Relaxed structures from a DFT study of the asymmetric 61° grain boundary (-7 -1 2)/(-5 3 2) in MnP-type RhSi

They can include metastable forms and reference structures, such as a clean host or a free molecule. Learned potentials proposed many of the starting structures, and made any amorphous part.

A form of the boundary (168 Rh and 168 Si atoms), relaxed in r2SCAN:
336
Lattice="8.9398 0 0.0009 -2.5782 16.5149 0.0014 -2.7813 3.1335 31.3988" pbc="T T T"
Rh 7.463 0.316 0.12
Si 4.635 5.55 0.125
Rh 1.715 8.579 0.123
Si 0.528 14.37 0.299
Si 8.001 4.247 0.442
Rh 3.646 1.779 0.636
Rh 6.862 10.027 0.629
Si 3.919 13.063 0.608
Si 6.827 7.641 0.845
Rh 3.921 10.684 0.835
Rh 0.7 2.411 0.863
Si 2.703 16.45 1.045
Si 1.258 6.369 1.207
Rh 5.809 3.852 1.384
Rh 0.115 12.135 1.362
Si 6.075 15.154 1.371
Si 0.098 9.748 1.617
Rh 6.098 12.765 1.587
Rh 2.885 4.516 1.668
Si 7.457 2.029 1.792
Si 3.473 8.467 1.928
Si 1.9 0.739 2.119
Rh -0.921 5.963 2.113
Rh 2.274 14.203 2.098
Rh 5.088 6.623 2.343
Si 2.301 11.818 2.322
Rh -0.681 14.852 2.332
Si 0.711 4.127 2.534
Si 5.686 10.514 2.655
Si 4.064 2.815 2.889
Rh 1.299 8.096 2.879
Rh 4.444 16.287 2.881
Rh 4.077 0.436 3.056
Rh 7.28 8.687 3.115
Si 4.448 13.909 3.064
Si 2.909 6.264 3.284
Si -1.09 12.609 3.399
Rh 0.27 1.875 3.597
Si 6.268 4.935 3.578
Rh 3.518 10.189 3.614
Rh 6.258 2.505 3.831
Si -2.312 16.001 3.807
Rh 0.594 10.868 3.851
Si 5.102 8.331 4.051
Si 1.053 14.684 4.08
Rh 5.639 12.247 4.305
Si -0.483 7.01 4.355
Rh 2.516 3.973 4.517
Rh -0.496 4.603 4.534
Si 2.43 1.583 4.592
Rh 2.715 12.886 4.596
Si -1.576 10.405 4.769
Si 3.188 16.818 4.887
Rh 4.623 6.118 5.094
Si 1.813 9.235 5.13
Rh -1.112 14.326 5.089
Si 4.73 3.725 5.279
Rh 1.725 6.818 5.317
Rh 4.855 14.957 5.395
Si 8.018 2.362 5.555
Si 0.559 12.582 5.612
Rh 1.025 16.335 5.725
Rh 6.814 8.122 5.942
Si 6.822 5.756 6.031
Si 3.946 11.31 5.958
Rh 3.974 8.91 6.1
Rh -1.892 17.006 6.092
Si 2.64 14.601 6.201
Si 1.164 4.707 6.397
Si 6.067 13.211 6.435
Rh 5.899 1.981 6.646
Rh 0.217 10.451 6.62
Si 0.094 8.104 6.652
Rh 6.159 10.859 6.742
Si 4.841 16.723 6.936
Si 3.322 6.516 7.058
Rh -0.918 3.988 7.212
Si 3.089 3.504 7.415
Si -0.604 15.375 7.359
Rh 5.186 4.648 7.495
Rh 2.396 12.386 7.468
Rh -0.931 12.953 7.603
Si 0.677 2.283 7.669
Si 2.442 10.025 7.72
Rh 2.781 1.238 7.887
Rh 0.71 6.336 8.003
Si 5.674 8.906 8.044
Rh 5.94 15.008 8.158
Rh 1.569 15.134 8.272
Si -1.187 10.787 8.538
Si 3.753 13.91 8.539
Si 2.51 17.292 8.526
Rh 3.515 8.103 8.727
Si -1.354 7.646 8.769
Si 6.364 3.12 8.895
Rh 0.626 9.019 9.012
Rh 4.5 10.714 9.138
Rh 2.976 5.313 9.164
Si 5.127 6.431 9.152
Rh 7.249 5.412 9.4
Si -1.746 13.52 9.738
Rh 4.15 2.742 9.75
Rh -0.387 2.763 9.752
Si -3.02 16.899 9.77
Si 1.85 1.726 9.948
Rh -0.826 15.798 9.927
Si 0.627 5.049 10.008
Rh 3.742 15.821 9.985
Si 1.818 7.362 10.341
Si 2.754 12.123 10.289
Rh 0.531 13.17 10.385
Rh -1.786 9.679 10.487
Rh 4.97 13.209 10.45
Si 0.557 10.819 10.557
Si 1.464 15.452 10.711
Rh 2.638 9.679 10.838
Si 5.346 1.248 11.12
Rh -0.392 7.06 11.18
Si 4.02 4.612 11.269
Rh 4.037 7.03 11.268
Si 4.941 9.376 11.321
Rh 6.229 3.577 11.435
Si 6.276 6.01 11.428
Rh 1.773 3.561 11.457
Si 6.222 11.611 11.68
Rh 0.508 17.419 11.892
Rh 4.993 17.444 11.931
Si 4.92 15.02 11.998
Rh 2.669 13.942 12.117
Rh -1.797 13.955 12.134
Si -1.75 16.36 12.078
Si -0.474 3.24 12.228
Si 0.8 5.551 12.601
Rh -0.509 11.313 12.593
Rh 4.017 11.335 12.588
Si -0.554 8.919 12.681
Rh 1.685 7.845 12.882
Rh 6.186 7.883 12.863
Si 1.734 10.256 12.865
Si 0.454 13.589 12.87
Si 1.71 15.88 13.313
Rh -1.441 5.204 13.391
Rh 3.039 5.182 13.405
Si 2.99 2.767 13.47
Rh 0.748 1.717 13.62
Rh 5.2 1.7 13.6
Si 5.256 4.11 13.562
Si 3.948 7.504 13.679
Si 5.192 9.822 14.01
Rh -0.527 15.567 14.087
Rh 3.945 15.562 14.113
Si 3.892 13.149 14.163
Rh -2.818 12.107 14.293
Rh 1.641 12.09 14.343
Si -2.774 14.495 14.272
Si 4.865 17.876 14.397
Si -0.244 3.669 14.816
Rh 2.967 9.443 14.843
Rh -1.505 9.459 14.845
Si -1.568 7.064 14.95
Si 0.704 8.373 15
Rh 0.672 5.98 15.084
Rh 5.152 5.967 15.103
Si -0.594 11.734 15.117
Si 0.667 14.033 15.513
Rh 2.001 3.316 15.599
Rh 6.454 3.3 15.588
Si 4.217 2.233 15.745
Si -0.634 17.419 15.654
Rh 1.582 16.336 15.8
Rh -2.871 16.351 15.81
Si 2.917 5.618 15.886
Si 4.177 7.917 16.282
Rh -1.568 13.684 16.296
Rh 2.912 13.672 16.314
Si 2.879 11.278 16.399
Si 5.151 12.587 16.449
Rh 0.616 10.208 16.555
Rh 5.088 10.193 16.554
Si 3.827 15.983 16.582
Si -1.282 1.776 17.001
Si 6.357 5.156 17.127
Rh 6.401 7.545 17.106
Rh 1.943 7.561 17.056
Si -0.308 6.503 17.236
Rh -0.361 4.089 17.285
Rh 4.11 4.085 17.312
Si -1.608 9.829 17.388
Si -0.364 12.147 17.719
Si -1.672 15.541 17.837
Rh 2.835 17.935 17.778
Rh -1.617 17.952 17.799
Si 0.594 16.885 17.929
Rh 5.024 14.448 18.008
Rh 0.544 14.47 17.993
Si 1.873 3.771 18.086
Si 3.129 6.062 18.529
Si 1.85 9.395 18.533
Rh -2.603 11.769 18.536
Rh 1.898 11.806 18.517
Si 4.138 10.733 18.718
Rh -0.434 8.317 18.811
Rh 4.093 8.338 18.806
Si 2.784 14.1 18.797
Si 4.057 16.412 19.171
Si 5.334 3.292 19.321
Rh 0.914 5.71 19.282
Rh 5.381 5.697 19.265
Si -1.337 4.632 19.401
Rh -1.41 2.208 19.468
Rh 3.076 2.233 19.507
Si -2.638 8.041 19.719
Rh 1.811 16.09 19.941
Si -2.693 13.641 19.971
Rh -2.646 16.075 19.964
Si -1.358 10.275 20.078
Rh -0.453 12.621 20.131
Si -0.436 15.04 20.13
Rh 3.975 12.592 20.219
Si -1.762 18.404 20.279
Rh 0.945 9.973 20.561
Si 2.119 4.199 20.688
Si 3.026 8.833 20.841
Rh -1.387 6.443 20.949
Rh 5.369 9.972 20.911
Rh 3.052 6.482 21.014
Si 0.829 7.528 21.11
Si 1.765 12.29 21.058
Rh -0.158 3.831 21.413
Si 2.957 14.602 21.39
Rh 4.409 3.854 21.472
Si 1.733 17.926 21.451
Si 6.604 2.753 21.629
Rh -0.566 16.909 21.649
Rh 3.97 16.889 21.647
Si 5.329 6.131 21.661
Rh -3.665 14.239 21.999
Si -1.543 13.221 22.247
Rh 0.608 14.338 22.235
Rh -0.917 8.937 22.261
Rh 2.957 10.632 22.387
Si -2.781 16.532 22.504
Si 4.938 12.005 22.629
Rh 0.068 11.548 22.672
Si 1.073 2.359 22.873
Si -0.17 5.742 22.86
Si 4.771 8.865 22.861
Rh 2.014 4.517 23.127
Rh -2.356 4.643 23.241
Si -2.09 10.746 23.355
Rh 2.873 13.315 23.395
Rh 0.802 18.413 23.512
Si 1.142 9.626 23.679
Si 2.906 17.368 23.73
Rh 4.514 6.699 23.796
Rh 1.187 7.266 23.93
Rh -1.602 15.004 23.904
Si 4.187 4.277 24.04
Si 0.495 16.147 23.984
Rh 4.502 15.664 24.186
Si 0.261 13.135 24.341
Si -1.257 2.928 24.462
Rh -2.576 8.792 24.657
Si 3.489 11.548 24.747
Rh 3.366 9.2 24.779
Rh -2.315 17.671 24.753
Si -2.484 6.441 24.964
Si 2.419 14.945 25.002
Si 0.944 5.05 25.198
Rh 5.475 2.645 25.307
Rh -0.391 10.742 25.299
Si -0.362 8.341 25.441
Si -3.238 13.896 25.367
Rh -3.231 11.53 25.457
Rh 2.558 3.316 25.674
Si 3.024 7.07 25.786
Si -4.435 17.289 25.844
Rh -1.272 4.695 26.004
Rh 1.859 12.834 26.082
Si -1.147 15.926 26.119
Rh 4.696 5.325 26.31
Si 1.771 10.417 26.269
Rh -1.039 13.533 26.305
Si 0.396 2.833 26.512
Si 5.16 9.246 26.63
Rh 0.868 6.766 26.802
Si 1.154 18.069 26.807
Rh 4.08 15.049 26.865
Rh 1.067 15.678 26.882
Si 4.067 12.642 27.044
Rh -2.056 7.405 27.094
Si 2.531 4.968 27.319
Si -1.519 11.321 27.348
Rh 2.989 8.784 27.548
Si 5.895 3.65 27.592
Rh -2.674 17.146 27.568
Rh 0.066 9.463 27.785
Si -2.685 14.716 27.821
Rh 3.313 17.776 27.802
Si 4.674 7.042 27.999
Si 0.674 13.387 28.114
Si -0.865 5.743 28.334
Rh -3.696 10.965 28.284
Rh -0.494 19.215 28.342
Rh -0.861 3.364 28.518
Rh 2.284 11.556 28.519
Si -0.48 16.836 28.51
Si -2.103 9.138 28.744
Si 2.872 15.525 28.865
Rh 4.264 4.8 29.067
Si 1.282 7.833 29.077
Rh -1.505 13.029 29.056
Rh 1.31 5.448 29.3
Rh 4.504 13.688 29.286
Si 1.683 18.913 29.28
Si 0.111 11.184 29.471
Si -3.874 17.622 29.607
Rh 0.698 15.135 29.731
Rh -2.515 6.887 29.812
Si 3.485 9.903 29.781
Si -2.491 4.498 30.028
Rh 3.469 7.517 30.037
Rh -2.226 15.799 30.015
Si 2.325 13.283 30.192
Si 0.881 3.201 30.354
Rh 2.884 17.24 30.536
Rh -0.338 8.968 30.564
Si -3.244 12.01 30.554
Si -0.335 6.589 30.791
Rh -3.278 9.624 30.77
Rh -0.062 17.872 30.763
Si -4.418 15.405 30.956
Si 3.055 5.282 31.099
Rh 1.868 11.073 31.275
Si -1.052 14.102 31.274
Rh -3.88 19.335 31.279

A form of the boundary (170 Rh and 170 Si atoms), relaxed in r2SCAN:
340
Lattice="8.9398 0 -0.0012 -2.5782 16.5149 0.0184 0.8602 -3.341 31.8616" pbc="T T T"
Rh 7.457 0.327 0.128
Rh 1.718 8.566 0.124
Si -1.039 13.787 0.122
Si 6.225 6.107 0.281
Si 2.332 12.497 0.456
Rh 3.618 1.758 0.598
Si 0.649 4.793 0.605
Rh 6.896 10.051 0.669
Rh 0.647 2.385 0.84
Si 1.089 15.875 0.848
Rh 3.974 10.71 0.881
Si -0.465 8.177 1.04
Si 4.489 14.606 1.194
Rh 5.767 3.867 1.346
Si 2.9 6.859 1.365
Rh 0.156 12.129 1.4
Si 5.804 1.473 1.603
Rh 2.815 4.462 1.579
Rh 6.144 12.803 1.639
Si 1.792 10.269 1.809
Si 0.266 0.158 1.908
Rh 7.977 5.946 2.066
Si 5.151 9.007 2.141
Rh 2.307 14.226 2.142
Si 7.965 3.544 2.31
Rh 5.071 6.623 2.338
Rh -0.656 14.859 2.337
Si 2.395 2.216 2.614
Si 3.96 12.408 2.586
Rh 7.019 -0.186 2.881
Rh 1.305 8.002 2.88
Si -1.595 11.113 2.885
Rh 4.037 0.426 3.066
Si 1.216 5.629 3.058
Rh 7.346 8.731 3.112
Si 6.09 14.514 3.314
Si 4.542 4.396 3.408
Rh 0.218 1.843 3.613
Rh 3.564 10.188 3.626
Si 0.572 13.204 3.631
Rh 6.209 2.561 3.806
Si 3.475 7.783 3.813
Rh 0.608 10.802 3.849
Si 1.86 0.042 4.039
Si 6.836 6.502 4.104
Rh 2.313 3.874 4.305
Si 2.653 15.303 4.346
Rh 5.747 12.286 4.432
Rh -0.548 4.561 4.531
Si 5.739 9.903 4.646
Rh 2.769 12.94 4.626
Si 4.009 2.16 4.728
Si 0.144 8.531 4.877
Rh 4.7 6.135 5.088
Rh -1.123 14.318 5.094
Si 7.42 0.96 5.154
Si -1.012 11.91 5.333
Rh 4.848 15.015 5.326
Rh 1.711 6.587 5.391
Si 6.263 4.27 5.481
Si 2.361 10.702 5.615
Rh 3.602 -0.14 5.834
Si 0.573 2.972 5.927
Rh 6.941 8.207 5.858
Rh 0.586 0.409 6.095
Si -0.525 6.273 6.113
Rh 4.021 8.826 6.073
Si 1.092 14.023 6.16
Si 3.08 4.806 6.391
Rh 5.687 2.07 6.504
Rh 0.22 10.196 6.607
Si 4.671 12.817 6.556
Si 5.785 -0.302 6.7
Rh 2.758 2.523 6.791
Si 1.802 8.477 6.845
Rh 6.236 11.03 7.026
Si 6.482 14.773 7.106
Si 5.31 7.264 7.336
Rh 2.418 12.358 7.341
Rh -0.503 12.825 7.501
Rh 5.164 4.857 7.56
Si 4 10.597 7.596
Si 8.496 1.168 8.026
Rh 2.985 6.808 7.979
Si 4.07 0.946 8.105
Rh 4.126 14.613 8.062
Si 6.967 3.331 8.215
Si 0.746 5.64 8.2
Rh 7.412 6.682 8.227
Si -0.737 8.892 8.295
Rh 0.538 3.276 8.385
Rh 1.37 15.095 8.386
Rh 1.781 0.507 8.815
Si 0.775 11.361 8.818
Rh 6.382 0.797 8.874
Si -0.764 14.677 8.986
Si 2.816 2.904 9.131
Rh 6.22 13.324 9.075
Rh -1.487 10.849 9.514
Si 4.049 5.31 9.624
Si 2.877 8.518 9.633
Si 5.261 9.917 9.63
Rh 2.898 10.88 9.71
Rh 0.665 7.404 9.827
Rh 5.108 7.485 9.795
Si 3.758 13.116 9.789
Si 7.67 -0.945 10.08
Rh 6.334 4.794 10.195
Rh 1.908 4.77 10.341
Rh 3.972 1.302 10.533
Si 6.228 2.431 10.504
Si -0.399 3.734 10.485
Rh 8.511 1.316 10.586
Si 7.348 7.082 10.616
Si -0.311 9.379 10.938
Rh 2.874 15.154 10.89
Si 0.722 14.134 10.991
Si -1.592 12.737 11.105
Rh -1.693 15.16 11.061
Si 1.791 0.924 11.319
Rh 0.569 11.705 11.262
Rh 5.082 11.702 11.287
Si 3.068 3.238 11.745
Rh 6.39 9.05 11.721
Rh 1.91 9.059 11.77
Si 1.806 6.646 11.864
Si 4.12 7.976 11.927
Rh -0.458 5.538 12.027
Rh 4.021 5.559 12.03
Si 2.817 11.38 12.071
Si 4.065 13.697 12.388
Rh 0.851 2.888 12.538
Si 5.276 0.448 12.551
Rh 5.276 2.876 12.578
Rh 3.073 -0.605 12.718
Rh 7.517 -0.551 12.698
Si 7.537 1.843 12.697
Si 6.255 5.188 12.782
Si 7.528 7.521 13.195
Rh 1.847 13.307 13.181
Rh 6.309 13.316 13.223
Si 6.273 10.893 13.3
Rh 4.037 9.853 13.443
Si -0.398 12.23 13.385
Si 0.824 -0.922 13.527
Rh -0.464 9.822 13.456
Si 2.073 1.362 13.936
Rh 0.84 7.17 13.968
Rh 5.3 7.168 13.968
Si 0.764 4.756 14.075
Rh 2.973 3.668 14.238
Rh 7.45 3.685 14.228
Si 3.046 6.072 14.159
Si 1.786 9.478 14.24
Rh 4.309 1.004 14.723
Rh 8.773 1.01 14.718
Si 3.02 11.794 14.655
Si 4.275 -1.391 14.783
Si 6.542 -0.046 14.853
Rh -0.521 14.072 14.936
Rh 3.927 14.079 14.926
Si 5.22 3.324 15.029
Si 6.476 5.636 15.402
Rh 0.79 11.411 15.444
Rh 5.278 11.437 15.426
Si 5.219 9.026 15.505
Si -1.444 10.342 15.592
Rh 2.97 7.947 15.663
Rh 7.434 7.936 15.663
Si 6.17 13.72 15.717
Si 1.047 -0.512 16.148
Rh -0.216 5.273 16.203
Rh 4.248 5.262 16.202
Si 8.662 2.867 16.273
Rh 1.94 1.771 16.439
Rh 6.427 1.798 16.421
Si 1.999 4.183 16.361
Si 0.742 7.572 16.463
Si 1.998 9.885 16.837
Rh 3.29 -0.87 16.94
Rh 7.739 -0.863 16.929
Si 0.675 13.255 17.012
Rh -1.556 12.199 17.148
Rh 2.908 12.204 17.142
Si 2.943 14.6 17.082
Si 4.197 1.415 17.21
Si 5.432 3.731 17.625
Rh -0.232 9.524 17.638
Rh 4.245 9.541 17.627
Si 4.172 7.136 17.706
Si 6.453 8.452 17.791
Rh 1.918 6.041 17.897
Rh 6.378 6.039 17.897
Si 5.144 11.847 17.93
Si 6.394 14.131 18.339
Rh 3.18 3.355 18.422
Rh 7.682 3.387 18.409
Si 7.615 0.979 18.481
Rh 0.909 -0.107 18.642
Si 0.945 2.316 18.565
Rh 5.371 -0.098 18.684
Si -0.311 5.688 18.67
Si 0.963 8.021 19.083
Rh 4.145 13.814 19.147
Si -0.319 11.366 19.169
Rh -0.299 13.759 19.167
Rh 1.942 10.332 19.287
Rh 6.367 10.321 19.327
Si 1.941 12.76 19.314
Si 3.153 -0.488 19.477
Si 4.401 1.829 19.794
Rh 3.196 7.649 19.835
Rh 7.676 7.67 19.838
Si 3.098 5.233 19.938
Si 5.411 6.563 20.001
Rh 5.308 4.149 20.095
Rh 0.827 4.158 20.145
Si 4.15 9.971 20.12
Si 5.427 12.285 20.546
Rh 2.136 1.507 20.578
Rh 6.648 1.503 20.604
Rh 8.911 -1.951 20.804
Si 8.809 0.472 20.76
Si 6.496 -0.926 20.874
Si 7.528 3.83 20.927
Rh 4.344 -1.945 20.976
Si -0.13 6.127 21.249
Rh -1.293 11.892 21.279
Rh 3.245 11.906 21.332
Si 7.616 9.475 21.38
Si 0.989 10.777 21.361
Rh 5.31 8.439 21.524
Rh 0.884 8.415 21.67
Si -0.452 14.153 21.785
Rh 6.553 5.805 22.038
Si 3.459 0.092 22.076
Rh 2.11 5.724 22.071
Rh 4.319 2.329 22.155
Si 1.957 3.292 22.235
Si 4.341 4.691 22.232
Si 3.169 7.898 22.242
Rh 8.705 2.36 22.351
Si 4.401 10.305 22.734
Rh 0.998 -0.115 22.79
Si 7.982 -1.468 22.879
Si 6.442 1.848 23.047
Rh 0.836 12.412 22.991
Rh 5.437 12.702 23.05
Rh 5.847 -1.886 23.48
Rh 6.679 9.933 23.481
Si 7.954 4.316 23.57
Rh -0.194 6.527 23.639
Si 6.472 7.569 23.665
Si 0.25 9.878 23.65
Rh 3.092 -1.404 23.804
Si -1.278 12.04 23.839
Si 3.147 12.262 23.76
Rh 4.233 6.401 23.886
Si 3.218 2.612 24.269
Rh 2.054 8.352 24.306
Rh 7.721 0.384 24.364
Rh 4.799 0.851 24.524
Si 1.908 5.944 24.529
Si 0.736 -1.565 24.759
Rh 0.981 2.179 24.84
Si 5.416 4.732 25.02
Rh 4.459 10.686 25.074
Si 1.433 13.511 25.166
Si 2.547 0.392 25.309
Rh 6.998 3.012 25.259
Rh 1.531 11.138 25.361
Si 4.137 8.403 25.474
Si 6.126 -0.814 25.706
Rh 3.197 4.383 25.793
Si 7.743 6.936 25.752
Rh 6.631 12.8 25.771
Si 6.644 10.237 25.938
Rh 0.276 5.002 26.007
Rh 3.616 13.348 26.032
Si 4.857 2.507 26.25
Si 0.955 8.939 26.384
Rh 2.37 -1.807 26.539
Si 8.23 1.299 26.532
Rh 5.507 6.622 26.474
Si -0.202 12.249 26.711
Rh 8.341 -1.109 26.772
Rh 2.517 7.074 26.778
Si 7.074 4.678 26.988
Si 3.209 11.049 27.138
Rh 4.449 0.269 27.239
Si 1.478 3.306 27.219
Rh 7.766 8.648 27.334
Rh 1.471 0.922 27.434
Si 4.565 -2.094 27.519
Rh 4.904 9.334 27.56
Si 0.381 6.707 27.762
Si 5.357 13.167 27.826
Rh 6.61 2.406 28.016
Si 3.742 5.426 28.053
Rh 1.008 10.648 28.059
Si 6.646 0.004 28.234
Rh 3.654 3.021 28.239
Rh 7 11.365 28.252
Si 2.675 8.812 28.457
Si 1.127 -1.306 28.552
Rh -0.128 4.478 28.753
Si 6.002 7.58 28.808
Rh 3.181 12.782 28.8
Si 8.813 2.096 28.98
Rh 5.913 5.207 28.986
Rh 0.199 13.395 28.984
Si 3.258 0.801 29.279
Si 4.822 10.992 29.252
Rh 7.874 -1.651 29.528
Rh 2.147 6.585 29.527
Si -0.747 9.665 29.555
Rh 4.911 -1.017 29.724
Si 2.066 4.201 29.724
Rh -0.759 7.262 29.799
Si 6.952 13.051 29.957
Si 5.425 2.939 30.056
Rh 1.074 0.406 30.226
Rh 4.403 8.746 30.287
Si 1.413 11.735 30.262
Rh 7.062 1.08 30.465
Si 4.318 6.35 30.501
Rh 1.451 9.342 30.52
Si 2.729 -1.397 30.671
Si 7.682 5.032 30.825
Si 6.129 -2.666 31.017
Rh 3.244 2.498 30.984
Rh 6.57 10.824 31.025
Rh 0.322 3.158 31.196
Si 6.568 8.416 31.26
Rh 3.6 11.451 31.267
Si 4.885 0.711 31.409
Si 0.993 7.102 31.585
Si 8.256 -0.578 31.743
Rh 5.5 4.643 31.741
Rh -0.24 12.881 31.738
